Relaxed structures from a DFT study of cyclo[CCH2CH(O)CHCHCH] adsorbed on Mo(110)

They can include metastable forms and reference structures, such as a clean host or a free molecule. Learned potentials proposed many of the starting structures, and made any amorphous part.

A slab (C6H6Mo64O), relaxed in rev-vdW-DF2 with the first 32 atoms held:
77
Lattice="10.9074 0 0 -3.6358 10.2836 0 0 0 22.5" pbc="T T F"
Mo 0 0 6
Mo 2.727 0 6
Mo 5.454 0 6
Mo 8.181 0 6
Mo -0.909 2.571 6
Mo 1.818 2.571 6
Mo 4.545 2.571 6
Mo 7.272 2.571 6
Mo -1.818 5.142 6
Mo 0.909 5.142 6
Mo 3.636 5.142 6
Mo 6.363 5.142 6
Mo -2.727 7.713 6
Mo 0 7.713 6
Mo 2.727 7.713 6
Mo 5.454 7.713 6
Mo 0.909 1.285 8.226
Mo 3.636 1.285 8.226
Mo 6.363 1.285 8.226
Mo 9.089 1.285 8.226
Mo 0 3.856 8.226
Mo 2.727 3.856 8.226
Mo 5.454 3.856 8.226
Mo 8.181 3.856 8.226
Mo -0.909 6.427 8.226
Mo 1.818 6.427 8.226
Mo 4.545 6.427 8.226
Mo 7.272 6.427 8.226
Mo -1.818 8.998 8.226
Mo 0.909 8.998 8.226
Mo 3.636 8.998 8.226
Mo 6.363 8.998 8.226
Mo 3.659 5.15 10.441
Mo 6.396 5.167 10.429
Mo -0.925 10.277 10.446
Mo 7.256 10.272 10.44
Mo 5.434 0.015 10.483
Mo 8.178 0.005 10.457
Mo -0.897 2.562 10.484
Mo 1.832 2.557 10.502
Mo 4.555 2.585 10.46
Mo 7.268 2.582 10.477
Mo -1.815 5.141 10.453
Mo 0.914 5.129 10.471
Mo -2.72 7.718 10.473
Mo 0.007 7.705 10.455
Mo 2.728 7.71 10.451
Mo 5.451 7.717 10.461
Mo 6.411 1.225 12.634
Mo 9.093 1.272 12.613
Mo 2.762 3.844 12.62
Mo 8.185 3.84 12.616
Mo -0.876 6.387 12.616
Mo 1.831 6.429 12.587
Mo 4.544 6.423 12.593
Mo 7.278 6.404 12.583
Mo 0.918 8.943 12.602
Mo -1.84 9.005 12.556
Mo 3.647 8.983 12.608
Mo 6.353 9.013 12.6
Mo 0.91 1.26 12.669
Mo -0.089 3.924 12.665
Mo 5.423 3.904 12.656
Mo 3.635 1.164 12.806
O 1.287 2.947 14.002
C 4.237 3.041 14.244
C 4.849 1.723 14.52
H 5.943 1.601 14.763
C 2.513 1.064 14.88
C 3.919 0.716 14.98
H 1.819 0.272 15.194
C 2.037 2.475 15.201
C 3.223 3.416 15.348
H 2.879 4.463 15.279
H 0.617 10.041 15.391
H 1.326 2.507 16.045
H 3.688 3.295 16.344

A slab (C6H6Mo64O), relaxed in rev-vdW-DF2 with the first 32 atoms held:
77
Lattice="10.9074 0 0 -3.6358 10.2836 0 0 0 22.5" pbc="T T F"
Mo 0 0 6
Mo 2.727 0 6
Mo 5.454 0 6
Mo 8.181 0 6
Mo -0.909 2.571 6
Mo 1.818 2.571 6
Mo 4.545 2.571 6
Mo 7.272 2.571 6
Mo -1.818 5.142 6
Mo 0.909 5.142 6
Mo 3.636 5.142 6
Mo 6.363 5.142 6
Mo -2.727 7.713 6
Mo 0 7.713 6
Mo 2.727 7.713 6
Mo 5.454 7.713 6
Mo 0.909 1.285 8.226
Mo 3.636 1.285 8.226
Mo 6.363 1.285 8.226
Mo 9.089 1.285 8.226
Mo 0 3.856 8.226
Mo 2.727 3.856 8.226
Mo 5.454 3.856 8.226
Mo 8.181 3.856 8.226
Mo -0.909 6.427 8.226
Mo 1.818 6.427 8.226
Mo 4.545 6.427 8.226
Mo 7.272 6.427 8.226
Mo -1.818 8.998 8.226
Mo 0.909 8.998 8.226
Mo 3.636 8.998 8.226
Mo 6.363 8.998 8.226
Mo 4.535 2.558 10.447
Mo 6.363 5.167 10.441
Mo 5.464 7.734 10.441
Mo -0.914 10.245 10.44
Mo 0 0.004 10.464
Mo 5.444 0.001 10.467
Mo 8.168 0.003 10.466
Mo 1.812 2.555 10.459
Mo 7.244 2.59 10.482
Mo 9.99 2.571 10.453
Mo -1.808 5.143 10.455
Mo 0.912 5.149 10.458
Mo 3.656 5.141 10.505
Mo -2.72 7.705 10.472
Mo 0.017 7.701 10.467
Mo 2.745 7.697 10.49
Mo 0.88 1.258 12.588
Mo 3.602 1.26 12.633
Mo 6.409 1.288 12.633
Mo 9.103 1.285 12.612
Mo -0.039 3.846 12.588
Mo 2.666 3.78 12.561
Mo 8.227 3.873 12.602
Mo -0.841 6.407 12.616
Mo 7.278 6.454 12.557
Mo -1.799 9.002 12.595
Mo 0.925 9.001 12.606
Mo 3.645 9.03 12.595
Mo 6.364 9.003 12.596
Mo 1.804 6.441 12.703
Mo 4.581 6.454 12.699
Mo 5.529 3.941 12.78
C 3.954 2.838 14.14
O 3.236 6.154 14.292
C 5.355 2.639 14.531
H 2.092 3.962 14.68
H 5.792 1.633 14.774
C 5.298 5.073 14.836
C 3.149 3.79 15.048
C 6.039 3.83 14.966
H 5.861 5.963 15.149
C 3.819 5.158 15.198
H 7.048 3.793 15.388
H 2.966 3.303 16.023
H 3.67 5.561 16.217

A slab (C6H6Mo64O), relaxed in rev-vdW-DF2 with the first 32 atoms held:
77
Lattice="10.9074 0 0 -3.6358 10.2836 0 0 0 22.5" pbc="T T F"
Mo 0 0 6
Mo 2.727 0 6
Mo 5.454 0 6
Mo 8.181 0 6
Mo -0.909 2.571 6
Mo 1.818 2.571 6
Mo 4.545 2.571 6
Mo 7.272 2.571 6
Mo -1.818 5.142 6
Mo 0.909 5.142 6
Mo 3.636 5.142 6
Mo 6.363 5.142 6
Mo -2.727 7.713 6
Mo 0 7.713 6
Mo 2.727 7.713 6
Mo 5.454 7.713 6
Mo 0.909 1.285 8.226
Mo 3.636 1.285 8.226
Mo 6.363 1.285 8.226
Mo 9.089 1.285 8.226
Mo 0 3.856 8.226
Mo 2.727 3.856 8.226
Mo 5.454 3.856 8.226
Mo 8.181 3.856 8.226
Mo -0.909 6.427 8.226
Mo 1.818 6.427 8.226
Mo 4.545 6.427 8.226
Mo 7.272 6.427 8.226
Mo -1.818 8.998 8.226
Mo 0.909 8.998 8.226
Mo 3.636 8.998 8.226
Mo 6.363 8.998 8.226
Mo 6.392 5.164 10.443
Mo 2.721 7.713 10.429
Mo 1.796 10.268 10.441
Mo 8.168 0.003 10.459
Mo 10.905 0 10.46
Mo 4.539 2.537 10.475
Mo -0.904 2.572 10.456
Mo 1.826 2.572 10.476
Mo 7.28 2.572 10.479
Mo -1.811 5.145 10.476
Mo 0.91 5.142 10.46
Mo 3.656 5.139 10.475
Mo -2.706 7.728 10.453
Mo -0.004 7.708 10.467
Mo 5.461 7.71 10.471
Mo -0.923 10.272 10.453
Mo 0.908 1.281 12.605
Mo 9.123 1.258 12.612
Mo 0.002 3.845 12.608
Mo 5.572 3.911 12.591
Mo -0.962 6.42 12.621
Mo 1.839 6.394 12.604
Mo 7.312 6.398 12.639
Mo 4.425 6.499 12.63
Mo -1.801 9.011 12.601
Mo 0.925 8.978 12.558
Mo 3.648 8.99 12.61
Mo 6.364 9.005 12.589
Mo 6.386 1.218 12.715
Mo 3.65 1.361 12.691
Mo 2.721 3.828 12.663
Mo 8.25 3.772 12.671
O 5.746 5.612 14.024
C 4.166 3.092 14.153
C 4.948 1.809 14.495
C 6.732 3.512 14.562
C 6.356 2.092 14.78
H 7.801 3.715 14.847
C 5.808 4.61 15.126
H 4.484 1.075 15.181
C 4.384 4.067 15.332
H 3.677 4.914 15.342
H 6.871 1.491 15.538
H 6.204 5.148 16.008
H 4.313 3.549 16.305

A slab (C6H6Mo64O), relaxed in rev-vdW-DF2 with the first 32 atoms held:
77
Lattice="10.9074 0 0 -3.6358 10.2836 0 0 0 22.5" pbc="T T F"
Mo 0 0 6
Mo 2.727 0 6
Mo 5.454 0 6
Mo 8.181 0 6
Mo -0.909 2.571 6
Mo 1.818 2.571 6
Mo 4.545 2.571 6
Mo 7.272 2.571 6
Mo -1.818 5.142 6
Mo 0.909 5.142 6
Mo 3.636 5.142 6
Mo 6.363 5.142 6
Mo -2.727 7.713 6
Mo 0 7.713 6
Mo 2.727 7.713 6
Mo 5.454 7.713 6
Mo 0.909 1.285 8.226
Mo 3.636 1.285 8.226
Mo 6.363 1.285 8.226
Mo 9.089 1.285 8.226
Mo 0 3.856 8.226
Mo 2.727 3.856 8.226
Mo 5.454 3.856 8.226
Mo 8.181 3.856 8.226
Mo -0.909 6.427 8.226
Mo 1.818 6.427 8.226
Mo 4.545 6.427 8.226
Mo 7.272 6.427 8.226
Mo -1.818 8.998 8.226
Mo 0.909 8.998 8.226
Mo 3.636 8.998 8.226
Mo 6.363 8.998 8.226
Mo 2.727 0 10.436
Mo 0.896 5.124 10.447
Mo 2.728 7.68 10.448
Mo 8.17 7.716 10.446
Mo 8.197 0.017 10.471
Mo -0.907 2.589 10.454
Mo 1.816 2.569 10.465
Mo 4.559 2.572 10.455
Mo 7.283 2.571 10.467
Mo -1.819 5.144 10.46
Mo 3.643 5.128 10.455
Mo 6.36 5.146 10.463
Mo -0.011 7.711 10.454
Mo 5.429 7.722 10.503
Mo 1.83 10.28 10.472
Mo 7.259 10.282 10.483
Mo 0.965 1.32 12.57
Mo 3.638 1.313 12.6
Mo 6.35 1.268 12.639
Mo 5.471 3.844 12.621
Mo 8.209 3.831 12.61
Mo 0 3.867 12.593
Mo 2.761 3.891 12.603
Mo -0.9 6.442 12.588
Mo 1.822 6.411 12.582
Mo 7.283 6.457 12.599
Mo -1.824 9.015 12.608
Mo 0.797 9.076 12.6
Mo 9.066 1.339 12.651
Mo 3.495 8.887 12.709
Mo 6.444 9.042 12.667
Mo 4.687 6.36 12.762
O 9.444 0.019 14.264
C 4.298 7.558 14.457
C 2.864 7.707 14.519
C 3.378 10.122 14.619
H 2.139 6.847 14.669
C 2.377 9.056 14.66
H 6.588 0.852 14.839
H 1.311 9.283 14.886
C 4.778 9.893 15.207
H 6.1 8.222 15.523
C 5.013 8.403 15.505
H 8.568 0.237 16.106
H 4.623 8.156 16.509

A slab (C6H6Mo64O), relaxed in rev-vdW-DF2 with the first 32 atoms held:
77
Lattice="10.9074 0 0 -3.6358 10.2836 0 0 0 22.5" pbc="T T F"
Mo 0 0 6
Mo 2.727 0 6
Mo 5.454 0 6
Mo 8.181 0 6
Mo -0.909 2.571 6
Mo 1.818 2.571 6
Mo 4.545 2.571 6
Mo 7.272 2.571 6
Mo -1.818 5.142 6
Mo 0.909 5.142 6
Mo 3.636 5.142 6
Mo 6.363 5.142 6
Mo -2.727 7.713 6
Mo 0 7.713 6
Mo 2.727 7.713 6
Mo 5.454 7.713 6
Mo 0.909 1.285 8.226
Mo 3.636 1.285 8.226
Mo 6.363 1.285 8.226
Mo 9.089 1.285 8.226
Mo 0 3.856 8.226
Mo 2.727 3.856 8.226
Mo 5.454 3.856 8.226
Mo 8.181 3.856 8.226
Mo -0.909 6.427 8.226
Mo 1.818 6.427 8.226
Mo 4.545 6.427 8.226
Mo 7.272 6.427 8.226
Mo -1.818 8.998 8.226
Mo 0.909 8.998 8.226
Mo 3.636 8.998 8.226
Mo 6.363 8.998 8.226
Mo 2.742 0.028 10.441
Mo 6.345 5.117 10.439
Mo 9.076 5.128 10.448
Mo 2.735 7.71 10.43
Mo 5.444 7.691 10.438
Mo 5.454 0.005 10.476
Mo 10.899 -0.001 10.476
Mo -0.91 2.575 10.451
Mo 1.812 2.577 10.485
Mo 4.544 2.587 10.458
Mo 7.273 2.562 10.472
Mo 3.624 5.139 10.467
Mo 0.887 5.159 10.489
Mo 0.012 7.707 10.47
Mo 8.161 7.684 10.461
Mo 4.552 10.275 10.47
Mo -1.765 9.079 12.502
Mo 6.366 1.304 12.596
Mo 9.061 1.326 12.627
Mo 0.804 1.352 12.626
Mo 2.758 3.795 12.632
Mo -0.03 3.904 12.61
Mo 5.448 3.876 12.593
Mo 8.21 3.858 12.591
Mo 1.836 6.457 12.602
Mo 4.526 6.455 12.571
Mo 1.017 8.931 12.608
Mo 3.649 9.011 12.608
Mo 3.581 1.308 12.668
Mo 7.323 6.485 12.652
Mo 6.359 9.033 12.718
Mo -0.945 6.503 12.823
O -0.316 9.741 14.01
C -3.124 9.325 14.239
C 7.306 7.9 14.475
C -2.446 6.967 14.698
C -1.102 7.55 14.838
H 6.522 7.762 15.241
C -0.922 9.039 15.178
H 8.238 6.096 15.327
H 1.584 0.579 15.419
H -0.409 6.913 15.408
C -2.258 9.777 15.398
H -0.216 9.17 16.017
H -2.697 9.494 16.374
